Relaxed structures from a DFT study of In on Si's site in Si (Fd-3m)

They can include metastable forms and reference structures, such as a clean host or a free molecule. Learned potentials proposed many of the starting structures, and made any amorphous part.

A periodic cell (InSi255, net moment 1 μB), relaxed in HSE06:
256
Lattice="-10.8781 10.8781 10.8781 10.8781 -10.8781 10.8781 10.8781 10.8781 -10.8781" pbc="T T T"
Si 9.519 9.519 -9.519
Si 10.887 8.168 -8.16
Si 8.158 10.878 -8.159
Si 9.533 6.814 -6.799
Si 6.798 14.955 -6.799
Si 5.443 5.444 -5.436
Si 10.88 5.441 -5.44
Si 8.16 8.161 -5.441
Si 8.157 13.596 -5.441
Si 5.439 16.314 -5.437
Si 4.082 4.098 -4.061
Si 9.523 4.082 -4.077
Si 6.801 6.803 -4.077
Si 12.237 6.8 -4.082
Si 4.078 9.518 -4.08
Si 9.515 9.52 -4.082
Si 6.783 12.238 -4.094
Si 4.077 14.955 -4.076
Si 5.443 2.722 -2.714
Si 10.88 2.718 -2.718
Si 16.317 2.719 -2.721
Si 8.159 5.44 -2.718
Si 13.592 5.427 -2.731
Si 2.72 5.452 -2.706
Si 5.438 8.16 -2.718
Si 10.875 8.158 -2.722
Si 2.72 10.878 -2.72
Si 8.134 10.878 -2.743
Si 5.437 13.596 -2.721
Si 2.719 16.293 -2.695
Si 4.08 1.361 -1.36
Si 14.958 1.359 -1.36
Si 6.801 4.081 -1.355
Si 12.237 4.077 -1.359
Si 4.08 6.807 -1.351
Si 9.518 6.8 -1.358
Si 14.957 6.781 -1.378
Si 1.361 9.518 -1.36
Si 6.798 9.519 -1.36
Si 4.079 12.236 -1.359
Si 9.482 12.239 -1.396
Si 6.794 14.96 -1.362
Si 1.358 20.395 -1.36
Si 9.533 1.36 -1.344
Si 1.359 14.942 -1.344
Si -0.001 0 -0.001
Si 5.439 0 0
Si 10.887 -0.002 0.009
Si 16.312 0 0.005
Si 2.719 2.72 -0.001
Si 8.16 2.718 0.002
Si 13.598 2.718 0
Si 0.001 5.438 0
Si 5.438 5.441 0.002
Si 10.876 5.436 0
Si 16.313 5.439 0.004
Si 13.576 8.138 -0.021
Si 2.719 8.164 0.005
Si 8.159 8.161 0.002
Si 0.001 10.877 0
Si 5.439 10.878 0
Si 10.831 10.891 -0.043
Si 2.721 13.589 0.009
Si 8.153 13.6 -0.004
Si 0.001 16.316 0.002
Si 4.076 -1.357 1.358
Si 9.519 -1.36 1.361
Si 14.955 -1.362 1.363
Si 1.36 1.359 1.358
Si 6.798 1.358 1.36
Si 12.241 1.36 1.364
Si 17.677 1.359 1.359
Si -1.353 4.073 1.357
Si 4.078 4.079 1.359
Si 9.515 4.076 1.362
Si 14.956 4.076 1.361
Si 1.361 6.798 1.359
Si 6.798 6.798 1.361
Si 12.228 6.791 1.369
Si -1.357 9.52 1.361
Si 4.081 9.521 1.362
Si 9.52 9.52 1.361
Si 1.36 12.234 1.364
Si 6.799 12.239 1.359
Si -1.357 14.96 1.362
Si 4.08 14.957 1.361
Si 1.361 17.678 1.36
Si 5.434 -2.715 2.72
Si 10.877 -2.72 2.72
Si 16.317 -2.72 2.72
Si 2.718 0.001 2.719
Si 8.158 -0.001 2.719
Si 13.597 -0.001 2.72
Si 0.003 2.716 2.721
Si 5.43 2.71 2.718
Si 10.877 2.719 2.72
Si 16.317 2.718 2.719
Si -2.708 5.427 2.725
Si 2.72 5.439 2.719
Si 8.134 5.415 2.72
Si 13.595 5.434 2.722
Si 10.831 8.116 2.732
Si 0.001 8.158 2.719
Si 5.439 8.159 2.72
Si -2.715 10.88 2.722
Si 2.72 10.879 2.72
Si 8.156 10.877 2.718
Si 0.001 13.598 2.72
Si 5.44 13.598 2.72
Si -2.696 16.341 2.72
Si 2.72 16.317 2.719
Si 4.08 -4.08 4.078
Si 14.958 -4.079 4.081
Si 1.363 -1.355 4.079
Si 6.799 -1.36 4.078
Si 12.238 -1.362 4.079
Si 17.676 -1.36 4.078
Si -1.361 1.359 4.078
Si 4.075 1.356 4.079
Si 9.518 1.359 4.079
Si 14.953 1.36 4.076
Si 1.36 4.08 4.078
Si 6.783 4.064 4.08
Si 12.234 4.077 4.083
Si -1.358 6.8 4.08
Si 4.079 6.8 4.078
Si 9.482 6.763 4.081
Si 14.948 6.791 4.089
Si -4.072 9.528 4.089
Si 1.36 9.523 4.076
Si 6.799 9.517 4.081
Si -1.357 12.242 4.083
Si 4.081 12.237 4.079
Si -4.044 14.993 4.08
Si 1.361 14.958 4.079
Si 12.151 9.383 4.166
Si 5.439 -5.44 5.438
Si 2.72 -2.72 5.438
Si 8.16 -2.72 5.438
Si 13.597 -2.72 5.44
Si -0.001 0 5.438
Si 5.439 -0.001 5.438
Si 10.881 0.001 5.436
Si 16.308 -0.002 5.43
Si 2.719 2.72 5.438
Si 8.157 2.717 5.438
Si 13.597 2.719 5.44
Si 0.001 5.441 5.437
Si 5.437 5.438 5.437
Si 10.873 5.434 5.444
Si -2.717 8.159 5.442
Si 2.721 8.168 5.43
Si 8.153 8.154 5.442
Si 0.001 10.879 5.44
Si 5.44 10.878 5.44
Si -2.715 13.602 5.444
Si 2.718 13.594 5.436
Si 13.585 8.116 5.486
Si -5.397 10.891 5.486
Si 10.859 10.86 5.458
Si 6.8 -4.08 6.798
Si 12.238 -4.083 6.797
Si 4.078 -1.359 6.795
Si 9.525 -1.362 6.792
Si 1.356 1.364 6.796
Si 6.798 1.36 6.796
Si 12.238 1.359 6.799
Si -1.363 4.082 6.794
Si 4.077 4.082 6.796
Si 9.515 4.074 6.802
Si -4.081 6.8 6.799
Si 1.359 6.814 6.784
Si 6.794 6.797 6.801
Si 12.236 6.763 6.835
Si -1.357 9.52 6.802
Si 4.08 9.519 6.798
Si 9.499 9.515 6.818
Si -4.044 12.239 6.835
Si 1.361 12.237 6.8
Si 6.802 12.237 6.797
Si 4.081 14.951 6.792
Si 8.17 0.005 8.147
Si 2.719 5.463 8.135
Si 8.159 -5.44 8.158
Si 5.435 -2.716 8.159
Si 10.879 -2.72 8.157
Si 2.717 0.002 8.153
Si -0.005 2.724 8.154
Si 5.439 2.722 8.156
Si 10.879 2.717 8.16
Si -2.721 5.44 8.158
Si 8.157 5.438 8.16
Si -5.441 8.161 8.158
Si 0.001 8.161 8.157
Si 5.437 8.159 8.16
Si 10.875 8.154 8.164
Si -8.157 10.877 8.161
Si -2.696 10.878 8.183
Si 2.72 10.878 8.159
Si 8.145 10.877 8.172
Si 6.8 -6.8 9.517
Si 12.238 -6.801 9.515
Si 9.519 -4.08 9.517
Si 1.35 -1.35 9.511
Si 6.817 -1.359 9.5
Si 4.07 1.369 9.51
Si 9.521 1.36 9.519
Si 1.358 4.115 9.482
Si 6.797 4.079 9.52
Si -6.8 6.798 9.519
Si -1.362 6.803 9.516
Si 4.078 6.8 9.518
Si 9.516 6.797 9.523
Si -4.079 9.519 9.519
Si 1.361 9.518 9.519
Si 6.79 9.517 9.527
Si 2.707 2.766 10.835
Si 8.159 -8.16 10.878
Si 8.158 -2.716 10.882
Si 5.46 0.022 10.857
Si 8.161 2.722 10.878
Si -5.441 5.441 10.879
Si -0.003 5.444 10.874
Si 5.437 5.438 10.88
Si -8.159 8.159 10.878
Si -2.721 8.16 10.879
Si 2.719 8.158 10.878
Si 8.157 8.159 10.88
Si 4.204 -1.484 12.113
Si 1.273 1.446 12.103
Si 6.817 -4.097 12.238
Si 6.806 1.369 12.247
Si -1.379 4.098 12.235
Si 4.078 4.077 12.239
Si -4.088 6.807 12.237
Si 1.358 6.799 12.237
Si 6.799 6.8 12.239
Si 5.459 -2.74 13.619
In 2.686 0.034 13.632
Si -0.019 2.738 13.58
Si 5.482 2.766 13.61
Si 2.721 5.441 13.596
Si -2.733 5.452 13.597
Si -1.348 1.35 14.948
Si 1.369 4.067 14.948
Si 4.214 1.446 15.044
Si -4.076 4.078 14.957
Si -1.358 6.795 14.957
Si -2.712 2.714 16.312
Si 2.737 2.738 16.336
Si 0.005 5.432 16.312
Si 4.078 -1.359 17.675
Si 1.369 1.35 17.665
Si -1.356 4.075 17.673
Si 0.005 2.714 19.03
Si -1.358 1.359 20.393

A periodic cell (InSi255, charge -1), relaxed in HSE06:
256
Lattice="-10.8781 10.8781 10.8781 10.8781 -10.8781 10.8781 10.8781 10.8781 -10.8781" pbc="T T T"
Si 9.518 9.519 -9.519
Si 10.886 8.167 -8.159
Si 8.158 10.878 -8.158
Si 9.531 6.812 -6.798
Si 6.798 9.518 -6.799
Si 5.442 5.441 -5.435
Si 10.88 5.442 -5.438
Si 8.161 8.161 -5.438
Si 8.155 13.598 -5.441
Si 4.075 4.106 -4.052
Si 9.521 4.081 -4.078
Si 6.8 6.801 -4.077
Si 12.238 6.799 -4.078
Si 4.078 9.518 -4.079
Si 9.518 9.519 -4.078
Si 6.785 12.238 -4.092
Si 4.078 14.959 -4.079
Si 5.442 2.723 -2.718
Si 10.88 2.72 -2.716
Si 8.161 5.442 -2.717
Si 13.599 5.419 -2.739
Si 2.721 5.459 -2.699
Si 5.439 8.161 -2.716
Si 10.883 8.163 -2.714
Si 2.719 10.878 -2.719
Si 8.138 10.88 -2.739
Si 5.436 13.598 -2.722
Si 2.717 16.297 -2.699
Si 4.08 1.36 -1.362
Si 14.956 1.36 -1.359
Si 1.36 4.079 -1.361
Si 6.8 4.081 -1.357
Si 12.238 4.081 -1.359
Si 9.521 6.802 -1.357
Si 14.953 6.772 -1.387
Si 1.359 9.519 -1.359
Si 6.8 9.519 -1.359
Si 4.079 12.237 -1.359
Si 9.491 12.234 -1.387
Si 9.531 1.36 -1.346
Si 4.079 6.812 -1.346
Si 1.359 14.944 -1.346
Si 5.438 0.001 -0.002
Si 10.886 -0.001 0.008
Si 16.309 0 0.009
Si 2.72 2.719 -0.002
Si 8.161 2.72 0.003
Si 13.598 2.721 0.001
Si 0.002 5.436 -0.001
Si 5.439 5.442 0.003
Si 10.883 5.444 0.005
Si 13.615 8.129 -0.029
Si 2.719 8.167 0.009
Si 8.163 8.163 0.005
Si -0.002 10.877 0.001
Si 5.44 10.879 0.001
Si 10.848 10.897 -0.029
Si 2.72 13.589 0.009
Si -0.001 16.314 0.003
Si 4.075 -1.356 1.358
Si 9.518 -1.36 1.361
Si 14.953 -1.362 1.364
Si 1.363 1.356 1.358
Si 6.798 1.359 1.36
Si 12.241 1.362 1.364
Si 17.676 1.36 1.361
Si -1.347 4.066 1.36
Si 4.078 4.079 1.36
Si 9.518 4.081 1.361
Si 14.958 4.082 1.359
Si 1.359 6.799 1.361
Si 6.8 6.799 1.361
Si 12.241 6.808 1.363
Si 4.081 9.522 1.364
Si 9.527 9.522 1.363
Si 1.357 12.234 1.364
Si 6.801 12.239 1.359
Si -1.362 14.957 1.361
Si 4.079 14.957 1.361
Si 1.36 17.677 1.36
Si 5.43 -2.711 2.72
Si 16.316 -2.722 2.721
Si 2.719 0 2.72
Si 8.158 0 2.72
Si 13.597 0 2.72
Si 0.008 2.711 2.72
Si 5.43 2.711 2.719
Si 10.878 2.721 2.721
Si 16.316 2.721 2.719
Si -2.7 5.419 2.718
Si 2.719 5.439 2.72
Si 8.138 5.419 2.722
Si 13.597 5.442 2.72
Si 10.848 8.129 2.738
Si -0.002 8.159 2.719
Si 5.44 8.159 2.721
Si 2.719 10.878 2.72
Si 8.161 10.878 2.72
Si -0.002 13.597 2.721
Si 5.44 13.597 2.719
Si -2.7 16.337 2.722
Si 2.719 16.317 2.72
Si 4.078 -4.079 4.08
Si 9.518 -4.081 4.079
Si 14.958 -4.082 4.08
Si 1.363 -1.356 4.081
Si 6.798 -1.359 4.08
Si 12.241 -1.362 4.076
Si -1.36 1.359 4.08
Si 4.075 1.356 4.081
Si 9.518 1.36 4.079
Si 14.953 1.362 4.076
Si -4.08 4.081 4.079
Si 1.36 4.079 4.08
Si 6.785 4.066 4.08
Si 12.237 4.082 4.08
Si -1.362 6.799 4.079
Si 4.079 6.799 4.079
Si 9.491 6.771 4.076
Si 1.357 9.522 4.076
Si 6.801 9.517 4.08
Si -1.363 12.239 4.08
Si 4.081 12.234 4.076
Si -4.053 14.985 4.076
Si 1.359 14.957 4.079
Si 12.145 9.426 4.172
Si 2.72 -2.719 5.441
Si 8.161 -2.72 5.437
Si 13.598 -2.722 5.439
Si 0 0.001 5.441
Si 5.438 -0.001 5.441
Si 10.886 0 5.431
Si 16.309 -0.001 5.431
Si 2.718 2.719 5.441
Si 8.155 2.717 5.44
Si 13.596 2.721 5.439
Si -0.001 5.442 5.437
Si 5.436 5.436 5.44
Si 10.874 5.437 5.443
Si -2.725 8.163 5.435
Si 2.719 8.167 5.431
Si 8.156 8.155 5.443
Si -0.002 10.879 5.439
Si 5.44 10.877 5.439
Si -2.718 13.601 5.443
Si 2.719 13.589 5.431
Si 5.439 16.314 5.437
Si 13.579 8.129 5.469
Si -5.41 10.896 5.469
Si 10.848 10.86 5.469
Si 6.8 -4.081 6.796
Si 12.238 -4.081 6.799
Si 4.08 -1.361 6.802
Si 9.531 -1.36 6.786
Si 1.358 1.361 6.802
Si 6.798 1.359 6.801
Si 12.238 1.36 6.799
Si -1.362 4.081 6.796
Si 4.078 4.079 6.801
Si 9.516 4.077 6.801
Si -4.083 6.802 6.796
Si 1.359 6.812 6.786
Si 6.796 6.797 6.801
Si 12.241 6.771 6.827
Si -1.362 9.519 6.799
Si 4.079 9.519 6.799
Si 9.491 9.522 6.826
Si -4.053 12.234 6.826
Si 1.359 12.237 6.799
Si 6.8 12.237 6.799
Si 4.079 14.944 6.786
Si 8.178 -0.002 8.139
Si 2.717 5.459 8.139
Si 8.161 -5.442 8.156
Si 5.442 -2.723 8.157
Si 10.88 -2.72 8.156
Si 2.719 0 8.162
Si -0.004 2.723 8.157
Si 5.434 2.715 8.164
Si 10.877 2.717 8.162
Si -2.723 5.442 8.156
Si 8.156 5.436 8.162
Si -5.445 8.163 8.154
Si -0.001 8.161 8.156
Si 5.436 8.158 8.162
Si 10.874 8.155 8.161
Si -2.7 10.88 8.179
Si 2.719 10.878 8.159
Si 8.138 10.876 8.179
Si 5.439 13.595 8.156
Si 9.518 -9.519 9.517
Si 6.8 -6.802 9.517
Si 9.521 -4.081 9.517
Si 1.363 -1.356 9.528
Si 6.826 -1.356 9.491
Si 4.075 1.356 9.528
Si 9.516 1.359 9.519
Si -4.083 4.081 9.517
Si 1.363 4.107 9.491
Si 6.796 4.076 9.521
Si -6.8 6.799 9.517
Si -1.362 6.802 9.517
Si 4.078 6.797 9.519
Si 9.516 6.797 9.521
Si -4.08 9.519 9.517
Si 1.36 9.518 9.519
Si 6.785 9.518 9.532
Si 12.237 9.517 9.516
Si 5.468 -0.018 10.849
Si 2.701 2.749 10.849
Si 8.161 -8.161 10.878
Si 5.442 -5.441 10.875
Si 8.16 -2.723 10.875
Si -2.722 2.723 10.875
Si 8.153 2.715 10.883
Si -5.442 5.442 10.878
Si -0.004 5.441 10.875
Si 5.434 5.434 10.883
Si -8.16 8.159 10.877
Si -2.723 8.161 10.878
Si 2.718 8.157 10.879
Si 8.155 8.158 10.881
Si -10.878 10.877 10.877
Si 4.172 -1.453 12.146
Si 1.267 1.452 12.146
Si 6.826 -4.107 12.242
Si 9.515 -1.361 12.237
Si 6.789 1.356 12.242
Si -1.387 4.106 12.242
Si 4.076 4.07 12.241
Si -4.093 6.812 12.238
Si 1.358 6.796 12.237
Si 6.798 6.797 12.239
Si 5.468 -2.749 13.58
In 2.719 0 13.598
Si 8.155 0 13.598
Si -0.03 2.749 13.58
Si 5.468 2.749 13.616
Si 2.719 5.436 13.598
Si -2.74 5.459 13.596
Si 0 8.157 13.597
Si 4.075 -4.07 14.955
Si 6.789 -1.356 14.954
Si -1.351 1.356 14.955
Si -4.078 4.079 14.957
Si 1.363 4.07 14.955
Si 4.171 1.452 15.05
Si 5.434 -5.434 16.313
Si -2.715 2.715 16.313
Si 2.737 2.749 16.347
Si 0.004 5.434 16.313
Si 4.075 -1.357 17.668
Si 1.362 1.356 17.668
Si -1.358 4.076 17.675
Si 2.719 0 19.034
Si 0.004 2.715 19.032

A periodic cell (InSi255, charge -1), relaxed in DD-r2SCAN (8.5% exact exchange):
256
Lattice="-10.8755 10.8755 10.8755 10.8755 -10.8755 10.8755 10.8755 10.8755 -10.8755" pbc="T T T"
Si 9.515 9.517 -9.516
Si 10.882 8.165 -8.157
Si 8.155 10.875 -8.156
Si 9.528 6.81 -6.797
Si 6.796 9.515 -6.797
Si 5.44 5.44 -5.434
Si 10.877 5.44 -5.437
Si 8.158 8.159 -5.436
Si 8.153 13.595 -5.44
Si 4.074 4.105 -4.051
Si 9.518 4.08 -4.076
Si 6.798 6.8 -4.076
Si 12.234 6.797 -4.077
Si 4.076 9.516 -4.078
Si 9.515 9.517 -4.077
Si 6.783 12.235 -4.091
Si 4.077 14.955 -4.078
Si 5.44 2.722 -2.716
Si 10.877 2.719 -2.715
Si 8.158 5.44 -2.716
Si 13.595 5.418 -2.738
Si 2.72 5.457 -2.699
Si 5.437 8.159 -2.716
Si 10.879 8.161 -2.713
Si 2.718 10.876 -2.718
Si 8.136 10.878 -2.738
Si 5.434 13.595 -2.721
Si 2.716 16.294 -2.699
Si 4.078 1.36 -1.361
Si 14.952 1.36 -1.359
Si 1.359 4.078 -1.36
Si 6.798 4.08 -1.356
Si 12.234 4.08 -1.359
Si 17.673 4.076 -1.36
Si 9.518 6.8 -1.356
Si 14.949 6.77 -1.386
Si 1.358 9.517 -1.359
Si 6.797 9.517 -1.359
Si 4.078 12.234 -1.359
Si 9.488 12.231 -1.386
Si 6.793 14.955 -1.361
Si 9.528 1.359 -1.346
Si 4.077 6.81 -1.346
Si 1.358 14.941 -1.346
Si 5.436 0.001 -0.001
Si 10.882 -0.001 0.009
Si 16.304 0 0.009
Si 2.719 2.719 -0.001
Si 8.158 2.72 0.003
Si 13.594 2.721 0.001
Si 0.001 5.435 0
Si 5.437 5.44 0.003
Si 10.879 5.443 0.005
Si 13.611 8.128 -0.028
Si 2.717 8.165 0.009
Si 8.16 8.161 0.005
Si 5.438 10.876 0.001
Si 10.846 10.894 -0.028
Si 2.718 13.586 0.008
Si -0.002 16.311 0.003
Si 4.074 -1.356 1.358
Si 9.515 -1.36 1.361
Si 14.949 -1.361 1.364
Si 1.362 1.356 1.358
Si 6.796 1.359 1.36
Si 12.237 1.361 1.364
Si 17.671 1.36 1.361
Si -1.348 4.065 1.36
Si 4.076 4.078 1.359
Si 9.515 4.08 1.361
Si 14.953 4.081 1.359
Si 1.358 6.798 1.361
Si 6.797 6.797 1.361
Si 12.237 6.806 1.363
Si 4.079 9.52 1.364
Si 9.524 9.519 1.363
Si 1.357 12.231 1.363
Si 6.799 12.236 1.359
Si -1.362 14.954 1.361
Si 4.078 14.953 1.361
Si 1.359 17.673 1.359
Si 5.429 -2.711 2.72
Si 16.312 -2.721 2.72
Si 2.718 0 2.719
Si 8.155 0 2.719
Si 13.593 0 2.719
Si 0.007 2.711 2.72
Si 5.428 2.711 2.719
Si 10.875 2.721 2.72
Si 16.312 2.721 2.718
Si -2.701 5.419 2.717
Si 2.718 5.438 2.719
Si 8.136 5.418 2.722
Si 13.593 5.44 2.719
Si 10.845 8.128 2.738
Si -0.003 8.157 2.718
Si 5.438 8.157 2.72
Si 2.718 10.875 2.719
Si 8.158 10.875 2.719
Si -0.003 13.594 2.72
Si 5.438 13.594 2.718
Si -2.701 16.333 2.721
Si 2.718 16.313 2.719
Si 4.077 -4.078 4.079
Si 9.515 -4.08 4.078
Si 14.954 -4.081 4.08
Si 1.362 -1.356 4.08
Si 6.796 -1.359 4.079
Si 12.237 -1.361 4.075
Si -1.36 1.359 4.079
Si 4.073 1.356 4.08
Si 9.515 1.36 4.078
Si 14.949 1.361 4.075
Si -4.08 4.08 4.078
Si 1.359 4.078 4.079
Si 6.783 4.065 4.079
Si 12.233 4.081 4.08
Si -1.362 6.797 4.078
Si 4.078 6.798 4.078
Si 9.488 6.77 4.075
Si 1.356 9.52 4.075
Si 6.799 9.515 4.08
Si -1.363 12.236 4.08
Si 4.079 12.231 4.075
Si -4.053 14.981 4.075
Si 1.358 14.953 4.078
Si 12.142 9.425 4.17
Si 2.719 -2.719 5.44
Si 8.158 -2.72 5.436
Si 13.594 -2.721 5.438
Si -0.001 0.001 5.44
Si 5.436 -0.001 5.44
Si 10.882 0 5.43
Si 16.304 -0.001 5.43
Si 2.717 2.718 5.44
Si 8.153 2.717 5.439
Si 13.592 2.721 5.438
Si -0.002 5.44 5.436
Si 5.434 5.435 5.439
Si 10.871 5.436 5.442
Si -2.725 8.161 5.434
Si 2.718 8.165 5.43
Si 8.154 8.153 5.442
Si -0.003 10.876 5.438
Si 5.438 10.875 5.438
Si -2.718 13.598 5.442
Si 2.717 13.586 5.43
Si 5.437 16.31 5.436
Si 13.575 8.128 5.467
Si -5.41 10.894 5.467
Si 10.846 10.857 5.467
Si 6.797 -4.08 6.795
Si 12.234 -4.08 6.798
Si 4.078 -1.36 6.8
Si 9.528 -1.36 6.785
Si 1.357 1.36 6.8
Si 6.796 1.359 6.799
Si 12.234 1.36 6.797
Si -1.362 4.08 6.795
Si 4.076 4.078 6.799
Si 9.513 4.076 6.799
Si -4.082 6.8 6.795
Si 1.358 6.81 6.785
Si 6.793 6.796 6.799
Si 12.237 6.771 6.824
Si -1.362 9.517 6.798
Si 4.078 9.517 6.797
Si 9.488 9.52 6.824
Si -4.053 12.231 6.825
Si 1.358 12.234 6.797
Si 6.797 12.234 6.798
Si 4.077 14.941 6.785
Si 8.175 -0.002 8.138
Si 2.716 5.457 8.138
Si 8.158 -5.44 8.155
Si 5.44 -2.722 8.155
Si 10.877 -2.72 8.155
Si 2.718 0 8.16
Si -0.005 2.722 8.155
Si 5.432 2.714 8.162
Si 10.874 2.717 8.16
Si -2.723 5.44 8.154
Si 8.153 5.435 8.16
Si -5.444 8.161 8.152
Si -0.002 8.159 8.155
Si 5.434 8.156 8.16
Si 10.871 8.153 8.159
Si -2.701 10.878 8.177
Si 2.718 10.875 8.157
Si 8.136 10.873 8.176
Si 5.437 13.592 8.154
Si 9.515 -9.517 9.515
Si 9.518 -4.08 9.515
Si 1.361 -1.356 9.525
Si 6.822 -1.356 9.49
Si 4.074 1.356 9.525
Si 9.514 1.359 9.517
Si 1.362 4.105 9.49
Si 6.793 4.076 9.519
Si -6.799 6.797 9.515
Si -1.362 6.8 9.515
Si 4.077 6.796 9.517
Si 9.513 6.796 9.519
Si -4.08 9.517 9.515
Si 1.359 9.515 9.517
Si 6.783 9.516 9.529
Si 12.233 9.515 9.514
Si 5.465 -0.018 10.847
Si 2.7 2.748 10.847
Si 8.158 -8.159 10.875
Si 5.44 -5.44 10.872
Si 8.157 -2.722 10.873
Si 10.872 -0.001 10.876
Si -2.722 2.722 10.872
Si 8.15 2.714 10.881
Si -5.441 5.44 10.875
Si -0.005 5.439 10.873
Si 5.432 5.433 10.881
Si -8.159 8.157 10.874
Si -2.723 8.159 10.875
Si 2.717 8.155 10.876
Si 8.153 8.156 10.878
Si 4.168 -1.451 12.144
Si 1.267 1.45 12.144
Si 6.823 -4.105 12.239
Si 9.512 -1.36 12.235
Si 6.787 1.356 12.239
Si -1.387 4.105 12.239
Si 4.074 4.069 12.239
Si -4.092 6.81 12.235
Si 1.358 6.794 12.235
Si 6.796 6.796 12.236
Si 5.465 -2.748 13.577
In 2.717 0 13.595
Si 8.153 0 13.595
Si -0.03 2.748 13.577
Si 5.465 2.748 13.613
Si 2.718 5.435 13.595
Si -2.739 5.457 13.593
Si -0.001 8.155 13.594
Si 4.074 -4.07 14.951
Si 6.787 -1.356 14.951
Si -1.352 1.356 14.951
Si 4.168 1.45 15.045
Si -4.078 4.078 14.954
Si 1.361 4.069 14.951
Si 5.432 -5.433 16.309
Si -2.715 2.714 16.309
Si 2.736 2.748 16.343
Si 0.004 5.433 16.309
Si 4.074 -1.356 17.664
Si 1.361 1.356 17.665
Si -1.358 4.076 17.671
Si 2.718 0 19.03
Si 0.003 2.714 19.028
Si -0.001 -0.001 21.75
